Relaxed point defects in Sc3GaO6 (Ia-3)

Each is one defect in a periodic cell, named by the atoms that it adds and removes. Nearby atoms may have rearranged, and its site needn't be the most stable one. Unless it was free, the lattice is the bulk crystal's, which may come from another functional.

O in place of one Sc atom (Ga8O49Sc23, charge +1, atomic moments summing to 1.7 μB), loosely relaxed in r2SCAN:
80
Lattice="0 0 -9.6995 0 9.6995 0 9.6995 0 0" pbc="T T T"
Sc 7.293 0.395 -9.605
Sc 4.867 2.44 -9.358
Sc 9.626 7.291 -9.311
O 3.272 1.211 -8.623
O 8.486 1.766 -8.562
O 6.379 3.684 -8.615
O 1.545 6.129 -8.576
O 8.05 8.456 -8.604
O 1.114 3.339 -8.548
O 5.918 6.4 -8.52
O 3.651 8.146 -8.527
O 3.694 3.815 -8.188
O 8.523 5.891 -8.191
O 5.953 1.084 -8.14
O 1.131 8.823 -8.015
O 0.338 0.033 -7.302
Ga 2.515 2.538 -7.338
Sc 0.336 4.846 -7.272
Sc 5.239 4.84 -7.268
Ga 7.222 7.253 -7.278
Sc 4.428 9.698 -7.272
Ga 7.242 2.412 -7.244
Ga 2.521 7.158 -7.205
O 1.148 0.898 -6.554
O 8.523 3.816 -6.358
O 3.695 5.881 -6.357
O 5.952 8.61 -6.404
O 3.655 1.551 -6.019
O 5.921 3.286 -6.021
O 1.543 3.572 -5.973
O 1.116 6.363 -6.006
O 8.485 7.937 -6.011
O 8.075 1.242 -5.93
O 6.369 6.003 -5.918
O 3.27 8.486 -5.925
Sc 9.606 2.39 -5.242
Sc 4.867 7.261 -5.18
Sc 7.301 9.345 -4.957
Sc 2.483 0.295 -4.753
Sc 7.268 4.488 -4.835
Sc 2.418 5.16 -4.824
Sc 4.862 2.404 -4.487
Sc 0.011 7.251 -4.485
O 6.417 1.161 -3.762
O 1.085 1.493 -3.773
O 3.299 3.646 -3.753
O 8.618 3.28 -3.68
O 8.152 6.017 -3.745
O 3.749 6.371 -3.674
O 5.97 8.15 -3.681
O 1.574 8.492 -3.692
O 8.549 8.621 -3.354
O 3.708 1.061 -3.295
O 6.015 3.742 -3.297
O 1.17 5.927 -3.294
Sc 0.34 0 -2.428
Sc 5.287 -0.001 -2.422
Ga 2.429 2.442 -2.443
Ga 7.285 2.405 -2.42
Sc 4.502 4.847 -2.424
Sc 9.327 4.847 -2.426
Ga 2.428 7.255 -2.408
Ga 7.288 7.293 -2.438
O 1.173 3.775 -1.56
O 8.547 1.078 -1.509
O 6.017 5.957 -1.548
O 3.715 8.629 -1.546
O 1.573 1.206 -1.161
O 5.966 1.549 -1.158
O 3.75 3.324 -1.171
O 8.619 6.421 -1.164
O 8.15 3.683 -1.108
O 3.299 6.05 -1.094
O 1.087 8.2 -1.079
O 6.441 8.533 -1.063
Sc 0.01 2.447 -0.375
Sc 4.861 7.288 -0.355
Sc 2.486 9.406 -0.099
Sc 2.421 4.532 -0.026
Sc 7.266 5.2 -0.01

O in place of one Sc atom (Ga8O49Sc23, charge -1), loosely relaxed in r2SCAN:
80
Lattice="0 0 -9.6995 0 9.6995 0 9.6995 0 0" pbc="T T T"
Sc 7.333 0.378 -9.578
Sc 4.878 2.439 -9.352
Sc 9.61 7.332 -9.293
O 3.294 1.197 -8.635
O 8.428 1.839 -8.64
O 6.339 3.72 -8.633
O 1.55 6.107 -8.584
O 8.092 8.461 -8.647
O 1.103 3.338 -8.548
O 5.936 6.419 -8.513
O 3.7 8.148 -8.535
O 3.674 3.792 -8.173
O 8.536 5.885 -8.186
O 5.958 1.085 -8.132
O 1.26 8.734 -8.007
Ga 7.279 2.386 -7.251
Ga 2.471 2.486 -7.336
Sc 0.355 4.849 -7.274
Sc 5.228 4.848 -7.274
Ga 7.28 7.312 -7.297
O 0.422 9.698 -7.275
Sc 4.443 9.698 -7.274
Ga 2.471 7.211 -7.212
O 1.259 0.965 -6.54
O 8.537 3.813 -6.36
O 3.674 5.905 -6.375
O 5.958 8.613 -6.416
O 3.701 1.55 -6.013
O 5.936 3.278 -6.034
O 1.551 3.591 -5.964
O 1.103 6.36 -6
O 8.092 1.237 -5.902
O 6.337 5.977 -5.914
O 8.428 7.859 -5.909
O 3.294 8.502 -5.913
Sc 9.61 2.365 -5.256
Sc 4.878 7.258 -5.196
Sc 7.335 9.319 -4.971
Sc 2.465 0.307 -4.78
Sc 7.268 4.486 -4.845
Sc 2.409 5.177 -4.835
Sc 4.867 2.404 -4.488
Sc 9.655 7.258 -4.495
O 6.395 1.158 -3.758
O 1.086 1.51 -3.75
O 3.296 3.655 -3.755
O 8.616 3.273 -3.687
O 8.126 5.992 -3.713
O 3.747 6.376 -3.677
O 5.963 8.145 -3.692
O 1.565 8.503 -3.711
O 3.69 1.077 -3.293
O 6.008 3.749 -3.304
O 1.165 5.927 -3.293
O 8.543 8.617 -3.304
Sc 0.348 0 -2.425
Sc 5.279 -0.001 -2.424
Ga 2.413 2.437 -2.436
Ga 7.278 2.399 -2.425
Sc 4.49 4.849 -2.424
Sc 9.319 4.848 -2.425
Ga 2.412 7.261 -2.412
Ga 7.278 7.299 -2.424
O 1.166 3.772 -1.558
O 3.691 8.621 -1.556
O 8.542 1.081 -1.544
O 6.007 5.95 -1.544
O 5.964 1.553 -1.157
O 3.747 3.322 -1.171
O 8.617 6.424 -1.163
O 1.565 1.195 -1.137
O 8.125 3.706 -1.135
O 3.295 6.043 -1.094
O 1.085 8.19 -1.098
O 6.394 8.54 -1.091
Sc 9.656 2.441 -0.354
Sc 4.866 7.294 -0.36
Sc 2.467 9.392 -0.069
Sc 2.409 4.52 -0.015
Sc 7.268 5.213 -0.003

O in place of one Sc atom (Ga8O49Sc23, charge -3), loosely relaxed in r2SCAN:
80
Lattice="0 0 -9.6995 0 9.6995 0 9.6995 0 0" pbc="T T T"
Sc 2.405 9.327 -9.666
Sc 7.331 0.379 -9.596
Sc 4.852 2.422 -9.353
Sc 9.676 7.379 -9.248
O 3.302 1.189 -8.622
O 8.445 1.807 -8.643
O 6.341 3.714 -8.636
O 1.555 5.993 -8.616
O 5.902 6.366 -8.573
O 3.846 8.178 -8.56
O 8.034 8.452 -8.649
O 1.089 3.318 -8.546
O 5.972 1.103 -8.162
O 3.655 3.749 -8.156
O 8.52 5.906 -8.203
O 1.285 8.551 -8.211
Ga 7.177 7.284 -7.418
Sc 4.479 0.015 -7.286
Ga 2.395 2.413 -7.284
Ga 7.268 2.441 -7.296
Sc 5.181 4.845 -7.284
Sc 0.372 4.874 -7.28
Ga 2.402 7.314 -7.281
O 1.26 1.176 -6.384
O 8.536 3.842 -6.395
O 3.665 5.973 -6.428
O 6.021 8.63 -6.447
O 3.82 1.538 -6.012
O 5.902 3.353 -6.028
O 1.556 3.734 -5.961
O 6.341 6.004 -5.961
O 1.106 6.41 -6.014
O 7.952 1.384 -5.878
O 8.303 7.608 -5.859
O 3.318 8.532 -5.947
O 9.244 8.777 -5.891
Sc 9.658 2.341 -5.335
Sc 4.882 7.302 -5.228
Sc 7.404 9.382 -4.978
Sc 2.375 0.381 -4.915
Sc 7.292 4.487 -4.866
Sc 2.432 5.227 -4.877
Sc 4.873 2.404 -4.486
Sc 0.052 7.299 -4.455
O 3.305 3.681 -3.775
O 6.409 1.149 -3.745
O 1.063 1.546 -3.694
O 8.623 3.295 -3.693
O 8.15 5.988 -3.728
O 3.79 6.392 -3.696
O 5.979 8.166 -3.72
O 1.622 8.537 -3.715
O 3.68 1.103 -3.303
O 6.025 3.746 -3.303
O 1.202 5.948 -3.294
O 8.547 8.597 -3.262
Sc 0.383 0.002 -2.426
Sc 5.253 0 -2.444
Ga 2.412 2.41 -2.447
Ga 7.304 2.398 -2.445
Sc 4.49 4.845 -2.443
Sc 9.334 4.848 -2.437
Ga 2.439 7.292 -2.418
Ga 7.302 7.299 -2.439
O 8.548 1.076 -1.551
O 1.177 3.757 -1.566
O 6.024 5.948 -1.582
O 3.687 8.607 -1.57
O 5.963 1.553 -1.169
O 3.76 3.309 -1.188
O 8.624 6.405 -1.174
O 1.076 8.156 -1.169
O 1.562 1.175 -1.1
O 8.143 3.696 -1.134
O 3.305 6.02 -1.109
O 6.39 8.544 -1.115
Sc 4.861 7.299 -0.409
Sc 9.678 2.418 -0.348
Sc 2.409 4.482 -0.007
Sc 7.291 5.214 -0.033

O in place of one Sc atom (Ga8O49Sc23, charge -5), loosely relaxed in r2SCAN:
80
Lattice="0 0 -9.6995 0 9.6995 0 9.6995 0 0" pbc="T T T"
Sc 7.338 0.35 -9.639
Sc 4.843 2.395 -9.383
Sc 9.673 7.36 -9.272
O 3.304 1.186 -8.667
O 8.439 1.797 -8.712
O 6.325 3.696 -8.653
O 8.04 8.43 -8.69
O 1.073 3.331 -8.582
O 1.554 5.983 -8.614
O 3.804 8.158 -8.557
O 5.936 6.373 -8.543
O 5.949 1.064 -8.235
O 3.656 3.752 -8.187
O 8.526 5.885 -8.176
O 1.25 8.551 -8.209
Ga 7.247 2.438 -7.371
Sc 4.463 0.006 -7.289
Ga 2.414 2.456 -7.304
Sc 0.368 4.835 -7.258
Sc 5.173 4.859 -7.28
Ga 2.386 7.312 -7.294
Ga 7.249 7.305 -7.32
O 1.288 1.219 -6.518
O 5.969 8.607 -6.457
O 8.533 3.746 -6.429
O 3.648 5.977 -6.446
O 5.873 3.341 -6.06
O 7.796 1.285 -6.048
O 3.807 1.525 -6.026
O 1.598 3.757 -5.987
O 1.095 6.434 -6.027
O 3.28 8.535 -5.967
O 6.286 5.958 -5.922
O 8.362 7.745 -5.913
Sc 9.568 2.076 -5.332
Sc 4.872 7.309 -5.239
Sc 2.269 0.377 -4.941
Sc 7.299 4.441 -4.902
Sc 2.407 5.239 -4.875
Sc 7.503 9.355 -4.945
O 9.556 0.064 -4.678
Sc 4.879 2.369 -4.507
Sc 0.008 7.433 -4.523
O 3.37 3.704 -3.809
O 8.119 5.925 -3.757
O 6.43 1.135 -3.743
O 1.239 1.752 -3.682
O 8.605 3.228 -3.729
O 3.797 6.378 -3.693
O 5.969 8.138 -3.717
O 1.742 8.493 -3.68
O 3.727 1.076 -3.322
O 6.031 3.734 -3.317
O 1.167 5.956 -3.328
O 8.504 8.404 -3.058
Sc 0.333 0.041 -2.614
Ga 2.468 2.43 -2.452
Ga 7.297 2.387 -2.461
Sc 4.503 4.844 -2.476
Sc 9.329 4.832 -2.49
Sc 5.253 9.667 -2.466
Ga 7.264 7.197 -2.419
Ga 2.424 7.28 -2.401
O 8.542 1.072 -1.599
O 1.178 3.795 -1.557
O 6.024 5.918 -1.551
O 3.693 8.604 -1.533
O 5.955 1.541 -1.192
O 3.759 3.307 -1.212
O 8.128 3.677 -1.163
O 1.064 8.146 -1.176
O 1.548 1.17 -1.142
O 3.31 6.014 -1.114
O 8.648 6.306 -1.147
O 6.351 8.517 -1.093
Sc 9.686 2.408 -0.402
Sc 4.857 7.297 -0.372
Sc 2.391 4.492 -0.02
Sc 7.313 5.194 -0.005
Sc 2.363 9.327 -0.002

O in place of one Sc atom (Ga8O49Sc23, charge +2, atomic moments summing to 2.6 μB), loosely relaxed in r2SCAN:
80
Lattice="0 0 -9.6995 0 9.6995 0 9.6995 0 0" pbc="T T T"
Sc 7.284 0.478 -9.643
Sc 4.845 2.449 -9.373
Sc 9.656 7.266 -9.332
O 7.984 8.464 -8.665
O 3.259 1.215 -8.618
O 6.363 3.702 -8.644
O 1.538 6.134 -8.584
O 8.502 1.732 -8.537
O 1.118 3.344 -8.536
O 5.93 6.415 -8.502
O 3.629 8.144 -8.521
O 5.937 1.106 -8.162
O 3.696 3.828 -8.199
O 8.524 5.915 -8.174
O 1.065 8.848 -8.024
O 0.286 0.002 -7.279
Ga 7.227 2.471 -7.327
Ga 2.53 2.558 -7.344
Sc 0.333 4.848 -7.276
Sc 5.237 4.848 -7.274
Sc 4.434 9.698 -7.275
Ga 2.53 7.14 -7.202
Ga 7.227 7.229 -7.222
O 1.062 0.851 -6.525
O 8.524 3.783 -6.373
O 5.937 8.592 -6.384
O 3.696 5.87 -6.349
O 3.629 1.552 -6.027
O 5.932 3.281 -6.047
O 1.538 3.565 -5.962
O 1.118 6.351 -6.011
O 8.502 7.967 -6.013
O 7.985 1.234 -5.886
O 6.362 5.997 -5.904
O 3.259 8.483 -5.931
Sc 9.655 2.43 -5.217
Sc 4.844 7.247 -5.173
Sc 7.288 9.221 -4.905
Sc 7.269 4.49 -4.838
Sc 2.415 5.161 -4.813
Sc 2.498 0.281 -4.739
Sc 4.864 2.414 -4.513
Sc 0.002 7.254 -4.498
O 6.486 1.169 -3.825
O 1.107 1.497 -3.779
O 3.306 3.641 -3.757
O 8.638 3.286 -3.697
O 8.15 6.005 -3.737
O 3.746 6.366 -3.667
O 1.582 8.489 -3.679
O 5.963 8.133 -3.649
O 3.753 1.052 -3.315
O 6.024 3.736 -3.312
O 1.169 5.925 -3.296
O 8.553 8.594 -3.316
Ga 7.303 2.434 -2.433
Ga 2.431 2.45 -2.441
Sc 4.516 4.849 -2.424
Sc 9.336 4.849 -2.423
Ga 2.431 7.247 -2.407
Ga 7.305 7.264 -2.415
Sc 0.345 9.698 -2.426
Sc 5.295 9.698 -2.424
O 1.169 3.773 -1.554
O 8.553 1.104 -1.531
O 6.024 5.963 -1.536
O 3.753 8.643 -1.536
O 1.581 1.208 -1.17
O 5.963 1.566 -1.199
O 3.746 3.331 -1.179
O 8.639 6.413 -1.153
O 8.148 3.693 -1.113
O 3.306 6.055 -1.09
O 1.106 8.203 -1.069
O 6.49 8.529 -1.02
Sc 0.002 2.447 -0.351
Sc 4.863 7.285 -0.335
Sc 2.501 9.416 -0.11
Sc 2.412 4.536 -0.036
Sc 7.272 5.209 -0.01

O in place of one Sc atom (Ga8O49Sc23, charge -2, atomic moments summing to 0.9 μB), loosely relaxed in r2SCAN:
80
Lattice="0 0 -9.6995 0 9.6995 0 9.6995 0 0" pbc="T T T"
Sc 2.396 9.328 -9.656
Sc 7.334 0.368 -9.6
Sc 4.852 2.418 -9.352
Sc 9.673 7.373 -9.25
O 8.015 8.43 -8.663
O 3.305 1.18 -8.617
O 8.463 1.777 -8.627
O 6.345 3.706 -8.641
O 1.551 5.989 -8.606
O 5.882 6.349 -8.576
O 3.843 8.176 -8.552
O 1.092 3.314 -8.537
O 5.984 1.097 -8.155
O 3.661 3.744 -8.151
O 8.51 5.897 -8.194
O 1.275 8.545 -8.196
Ga 7.153 7.268 -7.433
Sc 4.483 0.013 -7.284
Ga 2.403 2.409 -7.291
Ga 7.283 2.447 -7.321
Sc 5.187 4.827 -7.284
Sc 0.366 4.871 -7.285
Ga 2.416 7.307 -7.292
O 1.257 1.178 -6.366
O 8.539 3.785 -6.394
O 3.666 5.962 -6.423
O 6.034 8.62 -6.421
O 9.202 8.862 -6.052
O 3.812 1.55 -6.017
O 5.948 3.306 -6.033
O 1.552 3.739 -5.952
O 6.357 6.001 -5.968
O 1.093 6.427 -6.008
O 8.01 1.284 -5.874
O 8.377 7.68 -5.938
O 3.326 8.53 -5.943
Sc 0.025 2.378 -5.299
Sc 4.868 7.286 -5.229
Sc 2.397 0.378 -4.903
Sc 7.295 4.487 -4.864
Sc 2.43 5.238 -4.87
Sc 7.313 9.359 -4.886
Sc 4.855 2.422 -4.486
Sc 0.071 7.303 -4.439
O 6.405 1.158 -3.76
O 3.303 3.692 -3.775
O 8.165 6.01 -3.753
O 1.086 1.557 -3.683
O 8.615 3.288 -3.697
O 3.779 6.402 -3.69
O 5.96 8.164 -3.707
O 1.609 8.542 -3.72
O 3.685 1.112 -3.303
O 6.023 3.755 -3.312
O 1.189 5.959 -3.294
O 8.544 8.614 -3.309
Sc 0.385 0.018 -2.417
Sc 5.231 0.007 -2.427
Ga 2.416 2.422 -2.432
Ga 7.296 2.412 -2.428
Sc 4.486 4.851 -2.439
Sc 9.332 4.851 -2.433
Ga 2.435 7.297 -2.406
Ga 7.299 7.293 -2.43
O 8.544 1.077 -1.555
O 1.172 3.765 -1.56
O 6.023 5.95 -1.586
O 3.678 8.617 -1.562
O 5.963 1.553 -1.173
O 3.759 3.309 -1.186
O 8.622 6.405 -1.181
O 1.067 8.163 -1.17
O 1.561 1.18 -1.093
O 8.142 3.695 -1.132
O 3.299 6.026 -1.106
O 6.391 8.542 -1.127
Sc 4.854 7.299 -0.41
Sc 9.68 2.417 -0.342
Sc 2.411 4.485 -0.001
Sc 7.283 5.21 -0.037

O in place of one Sc atom (Ga8O49Sc23, charge -4, atomic moments summing to 0.9 μB), loosely relaxed in r2SCAN:
80
Lattice="0 0 -9.6995 0 9.6995 0 9.6995 0 0" pbc="T T T"
Sc 2.374 9.319 -9.685
Sc 7.342 0.351 -9.636
Sc 4.835 2.393 -9.374
Sc 9.67 7.366 -9.27
O 8.436 1.802 -8.71
O 6.324 3.695 -8.66
O 8.035 8.427 -8.692
O 3.277 1.184 -8.634
O 1.086 3.301 -8.56
O 1.551 5.979 -8.62
O 5.931 6.368 -8.554
O 3.812 8.156 -8.562
O 5.946 1.062 -8.231
O 3.65 3.737 -8.174
O 8.533 5.867 -8.206
O 1.252 8.546 -8.201
Ga 7.248 2.444 -7.375
Sc 4.458 0.001 -7.298
Ga 2.386 2.416 -7.279
Sc 0.369 4.834 -7.271
Sc 5.168 4.85 -7.292
Ga 2.39 7.306 -7.299
Ga 7.248 7.282 -7.341
O 5.963 8.603 -6.468
O 1.248 1.155 -6.405
O 8.533 3.77 -6.415
O 3.642 5.967 -6.447
O 5.886 3.34 -6.063
O 7.844 1.308 -6.045
O 3.802 1.536 -6.029
O 1.561 3.714 -5.967
O 1.097 6.411 -6.036
O 3.29 8.531 -5.964
O 6.284 5.96 -5.936
O 8.358 7.743 -5.935
Sc 9.575 2.177 -5.309
Sc 4.863 7.292 -5.244
Sc 7.406 9.356 -5.033
Sc 2.364 0.386 -4.9
Sc 7.29 4.463 -4.9
Sc 2.406 5.222 -4.877
Sc 0.006 7.391 -4.555
O 9.421 9.695 -4.607
Sc 4.89 2.386 -4.509
O 6.432 1.135 -3.761
O 3.358 3.695 -3.804
O 8.127 5.963 -3.764
O 1.219 1.71 -3.673
O 8.61 3.254 -3.72
O 3.794 6.374 -3.7
O 5.99 8.139 -3.733
O 1.734 8.503 -3.693
O 3.734 1.088 -3.319
O 6.033 3.739 -3.32
O 1.171 5.957 -3.336
O 8.574 8.45 -3.095
Sc 0.406 0.051 -2.535
Ga 2.46 2.444 -2.451
Ga 7.303 2.387 -2.46
Sc 4.498 4.843 -2.47
Sc 9.333 4.848 -2.483
Sc 5.264 9.677 -2.466
Ga 7.253 7.214 -2.443
Ga 2.431 7.279 -2.412
O 8.559 1.074 -1.6
O 1.177 3.798 -1.553
O 6.018 5.923 -1.569
O 3.701 8.609 -1.542
O 5.963 1.541 -1.193
O 3.759 3.305 -1.208
O 8.137 3.689 -1.163
O 8.623 6.36 -1.18
O 1.071 8.159 -1.176
O 1.571 1.18 -1.123
O 3.307 6.016 -1.116
O 6.381 8.513 -1.128
Sc 9.686 2.415 -0.394
Sc 4.863 7.297 -0.386
Sc 2.4 4.486 -0.008
Sc 7.302 5.199 -0.023

O in place of one Ga atom (Ga7O49Sc24, charge +1, atomic moments summing to 1.7 μB), loosely relaxed in r2SCAN:
80
Lattice="0 0 -9.6995 0 9.6995 0 9.6995 0 0" pbc="T T T"
Sc 4.836 2.463 -9.359
Sc 9.693 7.31 -9.343
O 3.556 1.031 -8.832
O 0.839 3.573 -8.693
O 6.476 3.685 -8.575
O 1.53 6.096 -8.602
O 8.143 8.552 -8.609
O 8.642 1.542 -8.511
O 5.955 6.416 -8.527
O 3.726 8.077 -8.531
O 3.815 4.02 -8.441
O 6.077 1.113 -8.123
O 8.498 5.992 -8.137
O 1.158 8.675 -8.115
Ga 7.279 2.444 -7.281
Sc 0.263 4.902 -7.331
Sc 5.24 4.856 -7.29
Ga 2.424 7.24 -7.285
Ga 7.253 7.275 -7.269
Sc 4.516 9.682 -7.303
Sc 9.277 9.656 -7.332
O 1.964 2.448 -6.8
O 1.282 1.296 -6.421
O 3.669 5.882 -6.386
O 6.032 8.575 -6.411
O 8.542 3.747 -6.339
O 5.945 3.304 -6.012
O 1.505 3.494 -5.983
O 1.069 6.28 -5.989
O 8.62 8.144 -6.022
O 3.243 8.451 -5.964
O 8.193 1.124 -5.913
O 6.401 6.027 -5.928
O 4.028 1.237 -5.84
Sc 4.845 7.261 -5.229
Sc 9.509 2.373 -5.064
Sc 2.556 0.31 -4.762
Sc 7.235 4.517 -4.822
Sc 2.473 5.248 -4.808
Sc 7.25 9.302 -4.829
Sc 4.888 2.394 -4.469
Sc 9.693 7.254 -4.484
O 3.278 3.652 -3.827
O 1.556 8.504 -3.752
O 6.434 1.16 -3.719
O 1.085 1.488 -3.729
O 8.14 6.025 -3.743
O 3.758 6.38 -3.699
O 5.912 8.146 -3.675
O 8.567 3.318 -3.638
O 6.011 3.766 -3.288
O 1.168 5.934 -3.297
O 8.52 8.589 -3.3
O 3.673 1.101 -3.207
Ga 2.407 2.406 -2.416
Ga 7.239 2.436 -2.386
Sc 4.474 4.839 -2.431
Sc 9.322 4.871 -2.405
Ga 2.409 7.268 -2.414
Ga 7.255 7.273 -2.41
Sc 0.347 9.671 -2.417
Sc 5.22 9.693 -2.382
O 1.151 3.711 -1.656
O 8.518 1.08 -1.561
O 3.674 8.575 -1.565
O 6.001 5.93 -1.546
O 5.952 1.571 -1.159
O 3.728 3.295 -1.23
O 8.601 6.407 -1.154
O 1.073 8.143 -1.174
O 1.531 1.16 -1.084
O 8.122 3.685 -1.105
O 3.26 6.022 -1.138
O 6.388 8.525 -1.069
Sc 9.676 2.43 -0.404
Sc 4.828 7.242 -0.363
Sc 7.27 0.382 -0.012
Sc 2.366 4.521 -0.035
Sc 7.269 5.218 -0.004
Sc 2.435 9.319 -0.013

O in place of one Ga atom (Ga7O49Sc24, charge -1), loosely relaxed in r2SCAN:
80
Lattice="0 0 -9.6995 0 9.6995 0 9.6995 0 0" pbc="T T T"
Sc 7.263 0.37 -9.682
Sc 7.303 5.201 -9.688
Sc 4.842 2.48 -9.375
Sc 0.011 7.277 -9.332
O 3.537 1.064 -8.834
O 0.874 3.554 -8.702
O 3.917 4.114 -8.56
O 1.575 6.081 -8.602
O 8.136 8.503 -8.63
O 8.639 1.516 -8.528
O 6.535 3.677 -8.546
O 5.983 6.421 -8.537
O 3.769 8.115 -8.52
O 1.178 8.629 -8.152
O 6.037 1.117 -8.131
O 8.547 5.94 -8.142
Sc 4.445 0.028 -7.373
Ga 7.291 2.409 -7.281
Sc 0.354 4.838 -7.331
Sc 5.231 4.855 -7.308
Ga 2.431 7.272 -7.291
Ga 7.266 7.272 -7.286
Sc 9.306 9.661 -7.273
O 2.859 2.918 -6.603
O 3.682 5.963 -6.398
O 5.998 8.627 -6.418
O 8.606 3.741 -6.336
O 0.945 0.763 -6.076
O 8.047 1.16 -5.963
O 3.485 1.752 -5.958
O 5.92 3.277 -6.011
O 1.104 6.348 -6.007
O 8.568 8.099 -6.023
O 3.33 8.593 -5.95
O 1.657 3.482 -5.9
O 6.41 6.025 -5.938
Sc 9.653 2.281 -5.194
Sc 4.861 7.292 -5.244
Sc 7.283 4.467 -4.867
Sc 7.252 9.312 -4.859
Sc 2.346 0.29 -4.792
Sc 2.47 5.247 -4.833
Sc 9.682 7.252 -4.492
Sc 4.869 2.455 -4.431
O 6.39 1.154 -3.757
O 3.322 3.699 -3.798
O 8.139 5.999 -3.759
O 8.581 3.255 -3.684
O 3.761 6.406 -3.704
O 5.936 8.136 -3.679
O 1.531 8.475 -3.721
O 1.084 1.539 -3.604
O 3.697 1.075 -3.333
O 6.019 3.761 -3.304
O 1.162 5.915 -3.324
O 8.519 8.589 -3.308
Ga 2.405 2.404 -2.432
Ga 7.277 2.405 -2.42
Sc 4.467 4.84 -2.423
Sc 9.323 4.816 -2.44
Ga 2.41 7.261 -2.417
Ga 7.269 7.26 -2.414
Sc 0.34 9.677 -2.385
Sc 5.21 9.694 -2.408
O 1.151 3.716 -1.657
O 3.678 8.585 -1.566
O 8.506 1.06 -1.55
O 6.012 5.919 -1.542
O 3.721 3.25 -1.275
O 5.957 1.558 -1.185
O 8.617 6.384 -1.174
O 1.081 8.132 -1.17
O 1.521 1.145 -1.063
O 8.123 3.67 -1.124
O 3.267 6.026 -1.15
O 6.385 8.517 -1.084
Sc 9.696 2.434 -0.374
Sc 4.835 7.235 -0.366
Sc 2.379 4.496 -0.034
Sc 2.442 9.342 -0.01

O in place of one Ga atom (Ga7O49Sc24, charge -5), loosely relaxed in r2SCAN:
80
Lattice="0 0 -9.6995 0 9.6995 0 9.6995 0 0" pbc="T T T"
Sc 7.269 5.26 -9.675
Sc 2.583 9.414 -9.674
Sc 7.07 0.378 -9.617
Sc 2.352 4.523 -9.645
Sc 4.705 2.392 -9.259
Sc 9.685 7.349 -9.307
O 0.802 3.581 -8.647
O 6.444 3.76 -8.565
O 1.472 6.088 -8.564
O 8.081 8.563 -8.578
O 3.205 1.221 -8.507
O 8.558 1.56 -8.508
O 5.945 6.478 -8.521
O 3.584 7.967 -8.471
O 3.795 4.028 -8.388
O 1.1 8.704 -8.173
O 8.49 6.008 -8.103
O 6.009 1.278 -7.962
Sc 4.447 0.023 -7.379
Sc 5.186 4.896 -7.299
Ga 7.242 7.313 -7.25
Sc 9.289 0.052 -7.243
Ga 7.238 2.5 -7.235
Sc 0.308 4.847 -7.223
Ga 2.335 7.295 -7.248
O 8.43 3.774 -6.372
O 5.979 8.601 -6.428
O 3.647 5.898 -6.341
O 0.984 0.85 -6.075
O 5.842 3.402 -5.959
O 1.072 6.495 -6
O 8.545 8.172 -6.002
O 8.039 1.219 -5.91
O 6.379 6.064 -5.91
O 3.233 8.479 -5.944
O 4.063 1.222 -5.77
O 1.252 3.841 -5.686
Sc 0 2.394 -5.169
Sc 4.788 7.304 -5.216
Sc 2.466 0.373 -4.834
Sc 7.215 4.508 -4.834
Sc 2.392 5.213 -4.836
Sc 7.181 9.38 -4.843
Sc 0.005 7.36 -4.489
Sc 4.843 2.403 -4.416
O 3.296 3.697 -3.759
O 8.144 6.057 -3.762
O 6.396 1.185 -3.651
O 8.559 3.313 -3.655
O 3.754 6.373 -3.669
O 5.891 8.179 -3.705
O 1.534 8.548 -3.727
O 1.099 1.589 -3.588
O 8.537 8.676 -3.363
O 6.012 3.829 -3.27
O 1.141 5.991 -3.283
O 3.668 1.149 -3.134
Ga 7.285 7.277 -2.482
Sc 0.359 0.03 -2.369
Ga 2.397 2.451 -2.389
Ga 7.284 2.465 -2.383
Sc 4.444 4.873 -2.365
Sc 9.332 4.852 -2.423
Ga 2.39 7.258 -2.407
Sc 5.188 0.068 -2.205
O 3.617 8.507 -1.719
O 1.137 3.756 -1.61
O 8.512 1.095 -1.516
O 5.997 5.981 -1.519
O 3.684 3.296 -1.174
O 8.648 6.383 -1.162
O 6.646 8.498 -1.248
O 6.016 1.79 -1.142
O 8.153 3.735 -1.083
O 3.249 6.027 -1.078
O 1.07 8.183 -1.146
O 1.521 1.186 -1.026
Sc 9.66 2.437 -0.326
Sc 4.876 7.458 -0.322
O 4.96 9.555 0.001
